Relaxed structures: P63/mmc Mg(0001) on P-3m1 PtSe2(0001)

13 cells of Mg(0001) on 9 of PtSe2(0001), with [2-750] along [11-20]; the film is strained by −1.2% and −1.2% in the plane and +0.7% along its normal. The learned potential PET-MAD placed the film on the substrate, for up to three pairs of terminations. DFT then relaxed up to 6 Å on each side of the interface, with the rest of the substrate held and the rest of the film rigid, and the same atoms of each slab alone.

The interface (Mg65Pt27Se54), relaxed in r2SCAN+rVV10:
146
Lattice="11.1908 0 0 -5.5954 9.6915 0 0 0 40.32" pbc="T T F"
Se 1.87 1.076 7.214
Se 5.601 1.076 7.214
Se 9.331 1.076 7.214
Se 0.005 4.306 7.214
Se 3.736 4.306 7.214
Se 7.466 4.306 7.214
Se -1.86 7.537 7.214
Se 1.871 7.537 7.214
Se 5.601 7.537 7.214
Pt -1.86 3.229 8.519
Pt 1.87 3.229 8.519
Pt 5.601 3.229 8.519
Pt -3.725 6.46 8.519
Pt 0.005 6.46 8.519
Pt 3.736 6.46 8.519
Pt -5.59 9.691 8.519
Pt -1.86 9.691 8.519
Pt 1.87 9.691 8.519
Se 0.003 2.152 9.806
Se 3.733 2.152 9.806
Se 7.463 2.152 9.806
Se -1.863 5.383 9.806
Se 1.868 5.383 9.806
Se 5.598 5.383 9.806
Se -3.728 8.614 9.806
Se 0.003 8.614 9.806
Se 3.733 8.614 9.806
Se 1.865 1.077 12.505
Se 5.595 1.077 12.505
Se 9.326 1.077 12.505
Se 0 4.307 12.505
Se 3.73 4.307 12.505
Se 7.461 4.307 12.505
Se -1.865 7.538 12.505
Se 1.865 7.538 12.505
Se 5.595 7.538 12.505
Pt 0 0 13.808
Pt 3.73 0 13.808
Pt 7.461 0 13.808
Pt -1.865 3.231 13.808
Pt 1.865 3.231 13.808
Pt 5.595 3.231 13.808
Pt -3.73 6.461 13.808
Pt 0 6.461 13.808
Pt 3.73 6.461 13.808
Se 0 2.154 15.111
Se 3.73 2.154 15.111
Se 7.461 2.154 15.111
Se -1.865 5.384 15.111
Se 1.865 5.384 15.111
Se 5.595 5.384 15.111
Se -3.73 8.615 15.111
Se 0 8.615 15.111
Se 3.73 8.615 15.111
Se 5.584 1.029 17.623
Se 3.716 4.326 17.636
Se 7.503 4.303 17.629
Se 1.851 1.046 17.67
Se 9.353 1.055 17.668
Se 0.027 4.315 17.729
Se -1.856 7.502 17.719
Se 1.853 7.523 17.725
Se 5.599 7.544 17.671
Pt 5.605 3.216 18.865
Pt -1.848 3.2 18.964
Pt 1.888 3.227 18.967
Pt 7.47 6.431 18.965
Pt 3.748 6.466 18.972
Pt -1.877 9.674 18.959
Pt 1.855 9.683 18.959
Pt 5.599 9.673 18.981
Pt 0.006 6.449 19.064
Se 3.765 2.146 20.236
Se 7.444 2.155 20.226
Se 5.599 5.344 20.245
Se 0.074 2.124 20.409
Se -1.867 5.307 20.41
Se 1.925 5.409 20.442
Se -3.765 8.556 20.414
Se -0.046 8.631 20.404
Se 3.713 8.668 20.412
Mg 0.007 6.376 22.364
Mg -0.882 3.411 22.64
Mg 3.015 7.084 22.609
Mg -2.12 8.617 22.639
Mg 9.468 0.422 22.723
Mg 1.311 1.148 22.681
Mg 6.019 7.837 22.687
Mg 4.309 1.904 22.822
Mg 7.315 2.633 22.826
Mg 2.163 4.105 22.761
Mg 5.179 4.865 22.817
Mg -3.028 5.619 22.789
Mg 0.881 9.365 22.791
Mg 4.75 0.154 25.347
Mg -0.417 1.656 25.311
Mg 2.572 2.398 25.346
Mg 8.633 3.89 25.341
Mg 0.423 4.649 25.253
Mg 3.442 5.385 25.323
Mg -1.678 6.885 25.262
Mg 1.309 7.589 25.261
Mg 4.313 8.36 25.311
Mg -3.86 9.108 25.305
Mg 7.774 0.891 25.369
Mg 5.606 3.142 25.372
Mg 6.474 6.142 25.354
Mg 9.476 0.401 27.948
Mg 1.298 1.147 27.948
Mg 4.311 1.892 27.948
Mg 7.324 2.638 27.948
Mg -0.854 3.383 27.948
Mg 2.159 4.129 27.948
Mg 5.172 4.874 27.948
Mg -3.006 5.62 27.948
Mg 0.007 6.365 27.948
Mg 3.02 7.111 27.948
Mg 6.032 7.856 27.948
Mg -2.145 8.602 27.948
Mg 0.868 9.347 27.948
Mg 4.742 0.15 30.558
Mg 7.755 0.896 30.558
Mg -0.424 1.641 30.558
Mg 2.59 2.387 30.558
Mg 5.602 3.132 30.558
Mg 8.615 3.878 30.558
Mg 0.437 4.623 30.558
Mg 3.45 5.369 30.558
Mg 6.463 6.114 30.558
Mg -1.715 6.86 30.558
Mg 1.298 7.605 30.558
Mg 4.311 8.351 30.558
Mg -3.867 9.096 30.558
Mg 9.476 0.4 33.19
Mg 1.298 1.146 33.19
Mg 4.311 1.891 33.19
Mg 7.324 2.637 33.19
Mg -0.854 3.382 33.19
Mg 2.159 4.128 33.19
Mg 5.172 4.873 33.19
Mg -3.006 5.619 33.19
Mg 0.007 6.364 33.19
Mg 3.019 7.11 33.19
Mg 6.032 7.855 33.19
Mg -2.145 8.601 33.19
Mg 0.867 9.346 33.19

The strained slab of P63/mmc Mg(0001) alone (Mg65), relaxed in r2SCAN+rVV10:
65
Lattice="11.1908 0 0 -5.5954 9.6915 0 0 0 24" pbc="T T F"
Mg 9.477 0.395 6.762
Mg 1.3 1.138 6.761
Mg 4.313 1.884 6.76
Mg 7.325 2.631 6.76
Mg -0.853 3.376 6.762
Mg 2.16 4.121 6.771
Mg 5.173 4.867 6.761
Mg -3.005 5.612 6.76
Mg 0.008 6.357 6.762
Mg 3.022 7.104 6.761
Mg 6.034 7.848 6.762
Mg -2.144 8.594 6.76
Mg 0.87 9.338 6.762
Mg 4.743 0.147 9.392
Mg 7.757 0.891 9.393
Mg -0.421 1.638 9.393
Mg 2.592 2.384 9.391
Mg 5.604 3.128 9.392
Mg 8.617 3.873 9.392
Mg 0.437 4.62 9.396
Mg 3.454 5.367 9.393
Mg 6.466 6.11 9.394
Mg -1.714 6.857 9.392
Mg 1.3 7.6 9.392
Mg 4.314 8.349 9.392
Mg -3.865 9.092 9.393
Mg 9.478 0.394 11.998
Mg 1.3 1.14 11.998
Mg 4.313 1.885 11.998
Mg 7.326 2.631 11.998
Mg -0.852 3.376 11.998
Mg 2.161 4.122 11.998
Mg 5.174 4.867 11.998
Mg -3.004 5.613 11.998
Mg 0.009 6.358 11.998
Mg 3.022 7.104 11.998
Mg 6.035 7.849 11.998
Mg -2.143 8.595 11.998
Mg 0.87 9.34 11.998
Mg 4.744 0.143 14.608
Mg 7.757 0.889 14.608
Mg -0.421 1.634 14.608
Mg 2.592 2.38 14.608
Mg 5.605 3.125 14.608
Mg 8.618 3.871 14.608
Mg 0.44 4.616 14.608
Mg 3.453 5.362 14.608
Mg 6.465 6.107 14.608
Mg -1.712 6.853 14.608
Mg 1.3 7.598 14.608
Mg 4.313 8.344 14.608
Mg -3.865 9.089 14.608
Mg 9.478 0.393 17.24
Mg 1.3 1.139 17.24
Mg 4.313 1.884 17.24
Mg 7.326 2.63 17.24
Mg -0.852 3.375 17.24
Mg 2.161 4.121 17.24
Mg 5.174 4.866 17.24
Mg -3.004 5.612 17.24
Mg 0.009 6.357 17.24
Mg 3.022 7.103 17.24
Mg 6.035 7.848 17.24
Mg -2.143 8.594 17.24
Mg 0.87 9.339 17.24
